Relaxed structures from a DFT study of interstitial H at the Ga core of the 90° Shockley partial in GaAs (F-43m)

They can include metastable forms and reference structures, such as a clean host or a free molecule. Learned potentials proposed many of the starting structures, and made any amorphous part.

The defect in the dipole's cell (As288Ga288H, charge +1), relaxed in r2SCAN:
577
Lattice="19.6274 -19.6999 0.0151 21.968 19.6999 -0.0305 0 0 16.0337" pbc="T T T"
As 20.426 -16.823 0.01
Ga 22.717 -15.995 0.009
As 15.679 -13.529 0.01
As 22.621 -13.54 0.007
Ga 18.001 -12.709 0.011
As 10.981 -10.253 0.019
As 17.97 -10.248 0.007
Ga 20.291 -9.435 0.005
As 20.328 -6.976 0.004
As 27.2 -6.994 -0.001
Ga 22.646 -6.154 0.001
Ga 29.503 -6.204 0.019
Ga 8.584 -6.12 0.014
Ga 15.711 -6.143 0
As 8.493 -3.66 0.017
As 22.772 -3.694 -0.002
As 29.56 -3.746 0.013
As 18.555 -0.419 -0.006
Ga 1.091 0.419 0.02
As 35.442 2.828 0.004
As 21.153 2.874 -0.007
Ga 23.481 3.709 -0.008
Ga 37.753 3.713 -0.012
Ga 16.657 3.759 -0.004
As 30.602 6.105 0.03
As 16.715 6.191 0.003
As 23.585 6.163 -0.003
Ga 19.008 6.993 -0.004
Ga 25.913 6.975 0.002
Ga 32.938 6.956 -0.001
As 12.131 9.411 -0.015
As 19.019 9.438 0.002
As 25.943 9.436 -0.002
Ga 14.426 10.204 0.024
Ga 21.314 10.263 -0.007
Ga 28.268 10.256 0.01
As 21.268 12.717 -0.011
As 28.238 12.722 -0.008
Ga 16.681 13.463 -0.01
Ga 23.567 13.541 -0.016
Ga 18.836 16.8 -0.021
As 3.433 -0.413 0.075
Ga 7.899 0.412 0.052
Ga 30.588 3.619 0.085
As 14.398 12.643 0.068
Ga 31.868 -3.018 0.216
Ga 13.931 0.63 0.245
As 32.426 -0.628 0.724
Ga 11.684 0.638 1.245
As 34.719 -0.617 1.742
As 12.32 -3.581 1.778
Ga 14.777 -2.793 1.95
As 28.793 -0.476 1.949
Ga 24.338 0.426 1.931
As 10.982 2.934 1.889
Ga 8.703 7.006 1.944
As 16.978 -16.814 2.012
Ga 19.282 -15.983 2.016
As 19.168 -13.531 2.012
As 26.045 -13.512 1.99
Ga 14.472 -12.746 2.016
Ga 21.475 -12.715 2.009
As 14.469 -10.262 2.007
As 21.44 -10.261 2.007
As 28.305 -10.263 1.988
Ga 30.613 -9.512 2
Ga 9.817 -9.401 2.028
Ga 16.805 -9.434 2.014
Ga 23.742 -9.436 2.006
As 30.602 -7.084 2.008
As 16.849 -6.964 2.016
As 23.77 -6.984 2.004
As 9.83 -6.902 2.01
Ga 19.188 -6.151 2.01
Ga 26.075 -6.177 2
Ga 12.193 -6.071 1.957
As 4.943 -3.685 2.007
As 19.322 -3.691 2.013
As 26.169 -3.72 1.997
Ga 35.099 -3.036 2.008
Ga 21.658 -2.857 2
Ga 28.471 -2.934 2.013
Ga 7.22 -2.777 1.976
As 15.242 -0.377 2.05
As 21.985 -0.409 1.982
Ga 17.535 0.424 2.025
Ga 39.263 0.433 1.972
As 4.233 2.874 1.999
As 17.732 2.879 2.001
As 24.643 2.873 1.986
Ga 34.153 3.574 2.009
Ga 6.491 3.748 1.963
Ga 20.034 3.703 2.001
Ga 27.014 3.668 1.997
Ga 13.222 3.832 1.958
As 27.089 6.137 2
As 34.101 6.075 1.995
As 13.273 6.246 1.998
As 20.131 6.157 2.002
Ga 29.436 6.94 2.04
Ga 15.579 6.989 2.007
Ga 22.437 6.986 2.001
As 15.579 9.422 2.024
As 22.464 9.443 2
As 29.459 9.428 2.015
Ga 17.868 10.241 2.007
Ga 24.776 10.263 1.999
As 17.824 12.688 2.006
As 24.74 12.724 1.994
Ga 20.106 13.523 1.996
Ga 27.053 13.553 1.991
As 19.988 15.976 1.983
Ga 22.263 16.818 1.979
As 21.948 19.275 1.985
Ga 32.886 -6.305 2.115
Ga 4.627 0.428 2.064
As 31.709 2.772 2.138
As 32.849 -3.874 2.239
As 7.016 -0.334 2.193
Ga 31.035 0.396 2.455
As 11.833 -0.239 3.623
Ga 11.851 -2.6 3.904
As 38.067 -0.429 3.914
Ga 27.65 0.405 3.903
Ga 35.685 0.416 3.879
Ga 9.861 3.795 3.923
As 9.847 6.225 3.939
As 20.434 -16.822 4.018
Ga 22.725 -15.994 4.021
As 15.675 -13.541 4.015
As 22.617 -13.545 4.014
Ga 17.999 -12.718 4.015
Ga 24.908 -12.725 4.007
As 10.982 -10.263 4.028
As 17.973 -10.259 4.013
As 24.865 -10.279 4.007
Ga 27.159 -9.482 3.997
Ga 13.308 -9.401 4.006
Ga 20.293 -9.442 4.011
As 20.332 -6.984 4.009
As 27.157 -7.049 4.005
As 13.343 -6.907 3.984
Ga 29.465 -6.337 4.011
Ga 22.645 -6.155 4.006
Ga 8.624 -6.144 4.032
Ga 15.701 -6.107 4.02
As 29.459 -3.921 4.001
As 36.227 -3.77 4.032
As 8.263 -3.668 4.05
As 22.768 -3.7 4.002
As 15.807 -3.638 4.029
Ga 3.743 -2.871 4.021
Ga 25.081 -2.877 3.998
Ga 18.192 -2.842 4.017
As 3.431 -0.418 4.021
As 25.353 -0.423 3.972
Ga 1.112 0.424 3.996
Ga 20.891 0.423 4.021
Ga 14.142 0.474 4.046
As 28.152 2.828 4.025
As 14.316 2.922 3.955
As 21.163 2.873 4.002
As 35.413 2.859 3.996
As 7.579 2.98 3.989
Ga 16.613 3.709 4.001
Ga 23.493 3.699 3.995
Ga 37.75 3.7 3.979
As 16.691 6.156 4.011
As 23.593 6.159 4
Ga 32.94 6.941 4.009
Ga 12.136 7.015 4.001
Ga 18.99 6.969 4.005
Ga 25.92 6.973 4.002
As 12.126 9.441 4.009
As 19.009 9.418 4.007
As 25.949 9.439 4.002
Ga 14.435 10.192 4.037
Ga 21.305 10.251 4.005
Ga 28.275 10.262 4.012
As 21.26 12.705 4.001
As 28.251 12.74 4.001
Ga 16.681 13.48 4.019
Ga 23.558 13.53 3.998
As 23.426 15.984 3.988
Ga 18.838 16.819 3.981
H 9.666 -3.037 4.052
As 18.543 -0.4 4.073
Ga 30.571 3.61 4.133
As 30.596 6.097 4.074
As 14.416 12.621 4.079
Ga 31.666 -3.046 4.243
Ga 8.078 0.589 4.283
As 31.154 -0.641 4.771
Ga 10.31 0.589 5.35
As 28.853 -0.624 5.762
As 34.773 -0.48 5.928
Ga 39.24 0.421 5.929
As 10.946 2.918 5.904
As 16.955 -16.823 6.017
Ga 19.267 -15.995 6.021
As 19.159 -13.54 6.022
As 26.044 -13.511 6.023
Ga 14.509 -12.703 6.02
Ga 21.467 -12.724 6.02
As 21.431 -10.268 6.018
As 28.307 -10.265 6
As 14.487 -10.235 6.009
Ga 30.607 -9.487 6.029
Ga 9.818 -9.407 6.035
Ga 16.82 -9.425 6.015
Ga 23.733 -9.447 6.009
As 30.6 -7.057 6.038
As 16.862 -6.963 6.011
As 23.756 -6.997 6.012
As 9.829 -6.91 6.042
Ga 19.198 -6.151 6.014
Ga 26.061 -6.207 6.01
Ga 12.189 -6.074 5.996
As 26.129 -3.76 6.01
As 4.904 -3.719 6.043
As 19.332 -3.696 6.01
Ga 28.426 -3.029 5.986
Ga 21.667 -2.863 6.009
Ga 35.071 -2.945 6.018
As 22 -0.417 6.018
Ga 24.316 0.438 5.998
As 4.229 2.88 6.014
As 17.71 2.873 6.012
As 24.626 2.882 6.009
Ga 6.498 3.75 6.016
Ga 13.237 3.72 5.976
Ga 20.027 3.691 6.005
Ga 26.981 3.697 6.003
Ga 34.233 3.69 6.039
As 20.125 6.148 6.009
As 13.256 6.166 5.991
As 27.078 6.157 6.015
As 34.154 6.153 6.012
Ga 8.709 6.996 5.961
Ga 15.556 6.96 6.018
Ga 22.435 6.973 6.005
As 15.57 9.4 6.039
As 22.46 9.43 6.008
As 29.453 9.445 6.025
Ga 17.864 10.22 6.012
Ga 24.772 10.247 6.008
As 17.831 12.665 6.011
As 24.728 12.705 6.003
Ga 20.106 13.528 6.003
Ga 27.039 13.527 6.012
As 19.988 15.986 5.991
Ga 22.266 16.827 5.994
As 21.964 19.287 5.967
Ga 32.894 -6.293 6.092
As 12.297 -3.572 6.068
Ga 7.161 -2.804 6.122
Ga 14.723 -2.763 6.08
As 6.739 -0.387 6.101
Ga 4.453 0.421 6.06
Ga 17.357 0.43 6.073
Ga 29.421 6.967 6.051
As 32.862 -3.86 6.173
As 14.962 -0.312 6.198
As 31.908 2.824 6.152
Ga 32.548 0.442 6.46
As 10.194 -0.375 7.654
Ga 10.794 -2.748 7.93
As 25.515 -0.423 7.938
Ga 27.905 0.416 7.898
Ga 35.924 0.392 7.883
Ga 9.877 3.77 7.925
As 20.426 -16.823 8.028
Ga 22.717 -15.995 8.029
As 15.679 -13.529 8.029
As 22.621 -13.539 8.024
Ga 18.001 -12.709 8.029
Ga 24.905 -12.684 8.014
As 10.981 -10.254 8.043
As 17.97 -10.248 8.025
As 24.878 -10.241 8.015
Ga 13.315 -9.418 8.016
Ga 20.291 -9.435 8.023
Ga 27.182 -9.442 8.004
As 20.328 -6.976 8.023
As 27.2 -6.995 8.015
As 13.356 -6.941 7.993
Ga 22.646 -6.154 8.019
Ga 29.503 -6.204 8.035
Ga 8.581 -6.121 8.042
Ga 15.711 -6.142 8.017
As 36.218 -3.796 8.005
As 8.488 -3.662 8.042
As 15.867 -3.685 8.033
As 22.772 -3.694 8.018
As 29.56 -3.746 8.028
Ga 18.223 -2.863 8.023
Ga 25.09 -2.865 8.01
As 18.553 -0.42 8.02
As 38.219 -0.435 7.967
Ga 1.091 0.419 8.04
Ga 20.872 0.425 8.002
As 35.442 2.828 8.021
As 7.631 2.884 8
As 21.152 2.873 8.014
As 28.189 2.856 7.984
As 14.367 3.006 8.008
Ga 23.481 3.708 8.011
Ga 37.753 3.713 8.006
Ga 16.651 3.755 8.016
As 30.602 6.104 8.049
As 9.842 6.202 7.96
As 16.712 6.188 8.022
As 23.584 6.162 8.015
Ga 12.138 6.981 7.993
Ga 19.005 6.991 8.015
Ga 25.912 6.974 8.02
Ga 32.939 6.955 8.019
As 12.13 9.41 8.003
As 19.018 9.436 8.02
As 25.943 9.435 8.017
Ga 14.426 10.204 8.043
Ga 21.313 10.262 8.012
Ga 28.267 10.254 8.03
As 21.267 12.716 8.01
As 28.236 12.721 8.017
Ga 16.68 13.463 8.008
Ga 23.566 13.539 8.011
As 23.432 15.993 8.008
Ga 18.836 16.8 7.999
Ga 3.753 -2.865 8.061
As 3.432 -0.413 8.099
Ga 7.897 0.409 8.085
Ga 30.588 3.618 8.103
As 14.398 12.642 8.085
Ga 31.868 -3.017 8.232
Ga 13.9 0.626 8.286
As 32.426 -0.627 8.741
Ga 11.658 0.618 9.325
As 34.718 -0.616 9.759
As 12.239 -3.566 9.864
Ga 24.339 0.427 9.949
As 10.975 2.934 9.912
As 16.978 -16.813 10.029
Ga 19.282 -15.983 10.034
As 19.169 -13.531 10.029
As 26.044 -13.507 10.004
Ga 14.471 -12.742 10.034
Ga 21.475 -12.715 10.026
As 14.466 -10.258 10.028
As 21.44 -10.261 10.023
As 28.304 -10.262 10.004
Ga 30.612 -9.51 10.017
Ga 9.813 -9.39 10.049
Ga 16.803 -9.433 10.032
Ga 23.742 -9.437 10.022
As 30.602 -7.083 10.024
As 16.843 -6.964 10.037
As 23.771 -6.985 10.021
As 9.823 -6.895 10.036
Ga 19.183 -6.153 10.029
Ga 26.075 -6.178 10.017
Ga 12.173 -6.049 9.96
As 5.01 -3.669 10.047
As 19.322 -3.693 10.039
As 26.171 -3.721 10.014
Ga 35.097 -3.036 10.025
Ga 21.658 -2.857 10.02
Ga 28.472 -2.934 10.029
Ga 14.691 -2.799 9.996
As 28.794 -0.477 9.965
As 21.986 -0.41 10.001
Ga 17.514 0.416 10.047
Ga 39.262 0.434 9.99
As 4.235 2.873 10.016
As 17.724 2.872 10.02
As 24.644 2.873 10.004
Ga 34.153 3.575 10.026
Ga 20.027 3.701 10.02
Ga 27.014 3.67 10.015
Ga 6.489 3.755 9.979
Ga 13.216 3.825 9.985
As 27.09 6.139 10.018
As 34.101 6.076 10.014
As 13.271 6.241 10.018
As 20.13 6.155 10.019
Ga 8.702 7.008 9.96
Ga 15.575 6.985 10.027
Ga 22.437 6.987 10.02
As 15.578 9.419 10.042
As 22.468 9.445 10.018
As 29.46 9.432 10.033
Ga 17.866 10.239 10.025
Ga 24.781 10.27 10.02
As 17.823 12.686 10.025
As 24.751 12.731 10.015
Ga 20.105 13.522 10.015
Ga 27.066 13.57 10.024
As 19.984 15.975 10.006
Ga 22.257 16.818 10.008
As 21.946 19.275 10.005
Ga 32.885 -6.305 10.132
Ga 7.33 -2.787 10.093
As 15.221 -0.393 10.074
Ga 4.635 0.427 10.085
Ga 29.436 6.943 10.059
As 7.02 -0.337 10.223
As 31.709 2.772 10.155
As 32.848 -3.874 10.256
Ga 31.035 0.397 10.472
As 11.764 -0.359 11.651
Ga 11.188 -2.744 11.928
As 38.065 -0.428 11.931
Ga 27.651 0.405 11.92
Ga 35.684 0.416 11.896
Ga 9.858 3.804 11.94
As 20.436 -16.822 12.035
Ga 22.728 -15.994 12.038
As 15.675 -13.54 12.032
As 22.617 -13.544 12.031
Ga 17.999 -12.717 12.031
Ga 24.908 -12.723 12.024
As 10.98 -10.258 12.045
As 17.972 -10.259 12.03
As 24.865 -10.278 12.024
Ga 27.16 -9.482 12.013
Ga 13.303 -9.384 12.023
Ga 20.292 -9.443 12.028
As 20.331 -6.985 12.026
As 27.158 -7.048 12.021
As 13.322 -6.893 12
Ga 29.465 -6.336 12.028
Ga 22.645 -6.157 12.023
Ga 15.682 -6.107 12.036
Ga 8.665 -5.999 12.046
As 29.459 -3.921 12.018
As 36.222 -3.77 12.049
As 22.773 -3.702 12.018
As 15.782 -3.64 12.044
Ga 3.77 -2.876 12.038
Ga 25.085 -2.877 12.014
Ga 18.171 -2.845 12.032
As 3.433 -0.421 12.037
As 25.355 -0.424 11.989
Ga 1.116 0.424 12.013
Ga 20.887 0.423 12.037
As 28.153 2.829 12.041
As 14.291 2.874 11.971
As 21.163 2.873 12.018
As 35.413 2.859 12.014
As 7.574 3 12.006
Ga 16.587 3.687 12.017
Ga 23.494 3.704 12.012
Ga 37.75 3.702 11.995
As 16.683 6.14 12.028
As 9.846 6.233 11.957
As 23.598 6.165 12.017
Ga 32.939 6.946 12.026
Ga 12.136 7.018 12.018
Ga 18.982 6.962 12.022
Ga 25.927 6.988 12.019
As 12.126 9.443 12.025
As 19.008 9.413 12.024
As 25.967 9.458 12.018
Ga 21.304 10.25 12.022
Ga 28.296 10.301 12.028
As 21.263 12.705 12.018
As 28.3 12.787 12.018
Ga 16.679 13.48 12.036
Ga 23.562 13.533 12.015
As 23.442 15.987 12.005
Ga 18.831 16.819 11.999
As 8.694 -3.491 12.051
As 18.538 -0.404 12.088
Ga 14.064 0.404 12.059
Ga 30.571 3.612 12.15
As 30.597 6.099 12.09
Ga 14.434 10.193 12.054
As 14.415 12.621 12.095
Ga 31.666 -3.046 12.26
Ga 8.065 0.612 12.304
As 31.155 -0.641 12.788
Ga 10.308 0.607 13.33
As 28.853 -0.624 13.779
As 34.773 -0.48 13.945
Ga 39.239 0.422 13.945
As 10.945 2.925 13.919
As 16.955 -16.822 14.033
Ga 19.268 -15.995 14.037
As 19.159 -13.54 14.039
As 26.043 -13.505 14.042
Ga 14.507 -12.7 14.036
Ga 21.468 -12.724 14.037
As 21.431 -10.269 14.035
As 28.307 -10.263 14.018
As 14.485 -10.231 14.022
Ga 30.607 -9.485 14.045
Ga 9.814 -9.394 14.048
Ga 16.818 -9.423 14.031
Ga 23.734 -9.448 14.027
As 16.857 -6.963 14.024
As 23.757 -6.998 14.029
As 9.823 -6.899 14.047
Ga 19.194 -6.153 14.028
Ga 26.061 -6.207 14.027
Ga 12.17 -6.05 14.025
As 26.131 -3.761 14.028
As 4.986 -3.699 14.033
As 19.335 -3.698 14.016
As 12.228 -3.561 14.024
Ga 28.427 -3.029 14.003
Ga 21.669 -2.863 14.021
Ga 35.069 -2.944 14.036
Ga 7.292 -2.805 14.027
As 22.001 -0.417 14.031
Ga 24.317 0.439 14.013
As 4.231 2.878 14.031
As 17.706 2.869 14.025
As 24.627 2.883 14.024
Ga 13.236 3.718 13.982
Ga 20.023 3.69 14.019
Ga 26.981 3.699 14.018
Ga 6.495 3.757 14.034
As 20.126 6.148 14.025
As 13.257 6.165 14.005
As 27.079 6.16 14.03
As 34.154 6.154 14.028
Ga 8.708 7 13.978
Ga 15.555 6.96 14.032
Ga 22.436 6.976 14.02
As 22.466 9.434 14.023
As 29.454 9.45 14.039
Ga 17.864 10.22 14.027
Ga 24.779 10.256 14.021
As 17.83 12.665 14.026
As 24.742 12.715 14.016
Ga 20.105 13.528 14.018
Ga 27.055 13.548 14.012
As 19.986 15.986 14.003
Ga 22.263 16.827 14
As 21.963 19.287 13.981
As 30.599 -7.056 14.055
Ga 32.894 -6.293 14.109
Ga 14.649 -2.774 14.069
As 6.744 -0.397 14.11
Ga 4.461 0.417 14.072
Ga 17.348 0.425 14.082
Ga 34.233 3.691 14.055
Ga 29.421 6.972 14.066
As 15.571 9.4 14.054
As 32.86 -3.859 14.191
As 14.954 -0.329 14.202
As 31.908 2.824 14.169
Ga 32.548 0.442 14.478
As 10.193 -0.368 15.649
Ga 10.795 -2.742 15.909
Ga 27.905 0.417 15.914
Ga 35.924 0.392 15.9
Ga 9.876 3.774 15.938
Ga 24.905 -12.684 16.034
As 24.878 -10.241 16.034
Ga 13.315 -9.418 16.031
Ga 27.182 -9.442 16.022
As 13.355 -6.942 16.006
As 36.218 -3.795 16.021
As 15.873 -3.686 16.001
Ga 3.76 -2.864 16.027
Ga 18.227 -2.862 16.024
Ga 25.09 -2.864 16.026
As 25.514 -0.423 15.954
As 38.219 -0.435 15.983
Ga 20.874 0.426 16.014
As 7.631 2.885 16.015
As 28.189 2.856 15.999
As 14.374 3.013 16.017
As 9.842 6.205 15.977
Ga 12.139 6.982 16.006
As 23.437 15.995 16.004
